Relaxed surfaces of BaPd2 (Fd-3m)

Miller indices refer to the conventional cell with roughly a = 7.9 Å. A slab's termination, or an adsorbate's site, needn't be the most stable one. Unless it was free, the lattice is the bulk crystal's, which may come from another functional.

A (111) slab (12 Ba and 24 Pd atoms), relaxed in r2SCAN+rVV10:
36
Lattice="5.6275 0 0 0 9.7471 0 0 0 29.5845" pbc="T T F"
Pd 4.221 2.401 8.087
Ba 1.407 3.961 8.3
Ba 4.221 8.992 8.407
Pd 0.022 1.597 10.228
Pd 2.792 1.597 10.228
Pd 4.221 4.101 10.185
Pd 0.003 6.513 10.177
Pd 2.811 6.513 10.177
Pd 1.407 8.918 10.209
Ba 1.407 4.078 11.878
Ba 4.221 8.921 11.927
Pd 1.407 0.812 12.516
Pd 4.221 5.684 12.48
Ba 4.221 2.438 13.072
Ba 1.407 7.309 13.065
Pd 1.407 2.437 14.792
Pd 0.003 4.878 14.776
Pd 2.811 4.878 14.776
Pd 4.221 7.31 14.792
Pd 0.003 9.743 14.809
Pd 2.811 9.743 14.809
Ba 4.221 2.435 16.513
Ba 1.407 7.312 16.519
Pd 1.407 4.061 17.068
Pd 4.221 8.936 17.104
Ba 1.407 0.796 17.706
Ba 4.221 5.7 17.657
Pd 4.221 0.773 19.4
Pd 0.022 3.276 19.357
Pd 2.792 3.276 19.357
Pd 1.407 5.702 19.376
Pd 0.003 8.108 19.407
Pd 2.811 8.108 19.407
Ba 4.221 5.629 21.177
Ba 1.407 0.912 21.284
Pd 4.221 2.472 21.498

A (111) slab (6 Ba and 12 Pd atoms), relaxed in r2SCAN+rVV10 with the first 6 atoms held:
18
Lattice="5.6275 0 0 -2.8137 4.8735 0 0 0 29.0101" pbc="T T F"
Pd 4.221 0.812 12.495
Ba 1.407 2.437 13.069
Pd 0 0 14.792
Pd 2.814 0 14.792
Pd -1.407 2.437 14.792
Ba 1.407 2.437 16.515
Pd 1.407 2.437 8.084
Ba -1.407 4.061 8.207
Pd -0.022 1.612 10.205
Pd 2.836 1.612 10.205
Pd 1.407 4.087 10.205
Ba -1.407 4.061 11.851
Pd -1.407 4.061 17.1
Ba 4.221 0.812 17.637
Pd 1.407 0.815 19.403
Pd 0.002 3.248 19.403
Pd 2.812 3.248 19.403
Ba 4.221 0.812 21.098

A (331) slab (24 Ba and 48 Pd atoms), relaxed in r2SCAN+rVV10:
72
Lattice="11.255 0 0 2.8137 12.2648 0 0 0 26.7548" pbc="T T F"
Pd 4.22 3.137 8.096
Ba 4.225 8.117 8.113
Ba 9.845 8.142 8.131
Pd 4.214 11.239 8.912
Pd 9.855 11.241 8.925
Pd 2.807 5.31 8.996
Pd 5.635 5.309 8.996
Pd 8.462 5.328 9.036
Pd 11.234 5.329 9.037
Ba 1.349 2.479 9.108
Ba 7.094 2.481 9.104
Ba 4.22 0.096 9.53
Ba 12.663 12.213 9.633
Pd 7.023 7.491 9.826
Pd 12.674 7.489 9.833
Pd 9.848 3.499 10.561
Pd 4.222 3.559 10.693
Pd 2.826 9.644 10.7
Pd 11.244 9.639 10.718
Pd 5.625 9.66 10.679
Pd 8.444 9.655 10.695
Ba 4.223 6.783 11.443
Ba 9.846 6.809 11.45
Pd 4.226 11.974 11.481
Pd 9.843 11.97 11.492
Ba 1.396 4.831 11.819
Ba 7.045 4.83 11.819
Pd 2.803 1.933 12.339
Pd 5.64 1.933 12.34
Pd 8.442 1.918 12.297
Pd 11.254 1.918 12.296
Pd 7.027 8.072 12.567
Pd 12.67 8.068 12.578
Ba 7.04 11.336 13.013
Ba 12.655 11.319 13.074
Pd 9.848 4.176 13.347
Pd 4.221 4.215 13.408
Ba 4.227 9.337 13.681
Ba 9.842 9.321 13.741
Pd 1.399 0.324 14.177
Pd 7.042 0.32 14.188
Pd 8.429 6.459 14.415
Pd 11.266 6.459 14.416
Pd 2.815 6.473 14.459
Pd 5.627 6.474 14.458
Ba 1.417 3.56 14.936
Ba 7.023 3.562 14.936
Ba 4.223 1.583 15.305
Ba 9.846 1.608 15.312
Pd 7.04 8.686 15.263
Pd 12.656 8.682 15.274
Pd 5.638 11.017 16.037
Pd 9.847 4.833 16.062
Pd 2.802 11.013 16.054
Pd 8.439 11.002 16.06
Pd 11.257 10.997 16.076
Pd 4.221 4.893 16.194
Pd 1.395 0.903 16.922
Pd 7.046 0.9 16.929
Ba 4.22 8.444 17.122
Ba 9.849 8.296 17.225
Ba 1.465 5.912 17.647
Pd 2.835 3.063 17.718
Pd 5.607 3.064 17.719
Ba 6.975 5.911 17.65
Pd 8.433 3.083 17.759
Pd 11.262 3.082 17.758
Pd 7.028 9.416 17.83
Pd 12.669 9.418 17.843
Ba 4.224 0.25 18.624
Ba 9.844 0.275 18.641
Pd 9.849 5.255 18.659

A (100) slab (16 Ba and 32 Pd atoms), relaxed in r2SCAN+rVV10:
48
Lattice="7.9585 0 0 0 7.9585 0 0 0 31.7169" pbc="T T F"
Ba 0.995 6.964 7.974
Pd 0.123 1.881 9.009
Pd 1.867 4.088 9.009
Pd 3.87 6.092 9.009
Pd 6.078 7.835 9.009
Ba 3.388 1.398 9.414
Ba 6.56 4.571 9.414
Pd 5.999 1.959 10.923
Pd 3.949 4.01 10.923
Pd 1.947 6.012 10.934
Pd 0.043 7.916 10.934
Ba 0.995 2.984 11.83
Ba 4.974 6.964 11.83
Pd 2.009 0.02 12.864
Pd 3.974 1.985 12.861
Pd 5.974 3.984 12.861
Pd 7.939 5.949 12.864
Ba 6.971 0.988 13.868
Ba 2.977 4.981 13.868
Pd 3.981 0.002 14.863
Pd 1.992 1.991 14.863
Pd 7.956 3.978 14.863
Pd 5.967 5.967 14.863
Ba 4.974 2.984 15.859
Ba 0.995 6.964 15.858
Pd 0.001 1.987 16.854
Pd 1.988 3.981 16.854
Pd 3.977 5.97 16.854
Pd 5.971 7.957 16.854
Ba 2.992 1.002 17.849
Ba 6.956 4.967 17.849
Pd 7.954 0.005 18.856
Pd 5.989 1.97 18.853
Pd 3.96 3.999 18.853
Pd 1.994 5.964 18.856
Ba 0.995 2.984 19.887
Ba 4.974 6.964 19.887
Pd 2.02 0.031 20.794
Pd 4.022 2.032 20.783
Pd 5.926 3.936 20.783
Pd 7.928 5.938 20.794
Ba 7.367 0.591 22.302
Ba 2.581 5.378 22.302
Pd 4.102 0.109 22.708
Pd 2.098 2.113 22.708
Pd 7.85 3.856 22.708
Pd 5.846 5.86 22.708
Ba 4.974 2.984 23.743

A (311) slab (20 Ba and 40 Pd atoms), relaxed in r2SCAN+rVV10:
60
Lattice="9.7471 0 0 3.249 10.7758 0 0 0 27.7978" pbc="T T F"
Pd 5.662 5.639 8.186
Ba 9.206 1.719 8.521
Ba 10.842 6.934 8.493
Ba 5.456 2.677 8.943
Ba 7.137 8.216 8.952
Pd 3.239 4.892 9.234
Pd 8.11 4.896 9.161
Pd 4.052 7.597 9.238
Pd 9.805 10.278 9.161
Pd 2.399 2.197 9.265
Pd 4.846 10.321 9.268
Pd 10.532 4.184 10.279
Pd 12.166 9.543 10.284
Ba 4.088 0.234 11.217
Ba 5.755 5.613 11.22
Pd 7.32 0.765 11.44
Pd 9.74 8.784 11.437
Pd 8.126 3.392 11.45
Pd 8.96 6.152 11.451
Pd 3.243 3.427 11.554
Pd 4.864 8.823 11.555
Ba 0.791 1.232 11.839
Ba 2.44 6.61 11.822
Pd 5.689 2.681 12.639
Pd 7.321 8.091 12.63
Ba 10.544 4.173 13.6
Ba 12.169 9.552 13.599
Pd 8.117 1.948 13.904
Pd 3.246 1.954 13.896
Pd 4.061 4.653 13.899
Pd 4.877 7.352 13.902
Pd 9.752 7.359 13.894
Pd 5.686 10.041 13.899
Ba 7.325 5.133 14.197
Ba 8.95 10.531 14.199
Pd 0.802 1.216 15.168
Pd 2.433 6.625 15.158
Ba 5.683 2.696 15.976
Ba 7.332 8.075 15.959
Pd 3.258 0.484 16.243
Pd 4.879 5.879 16.243
Pd 8.91 3.155 16.347
Pd 9.743 5.915 16.347
Pd 8.129 0.522 16.361
Pd 10.55 8.542 16.358
Ba 2.368 3.694 16.578
Ba 4.034 9.072 16.581
Pd 7.338 5.122 17.519
Pd 8.953 10.539 17.514
Pd 5.723 7.109 18.533
Pd 6.526 9.762 18.53
Pd 4.071 1.709 18.56
Pd 4.884 4.415 18.564
Pd 9.76 4.41 18.636
Pd 11.314 9.804 18.637
Ba 0.986 1.091 18.845
Ba 2.666 6.629 18.855
Ba 7.027 2.373 19.305
Ba 8.664 7.587 19.277
Pd 2.461 3.667 19.612
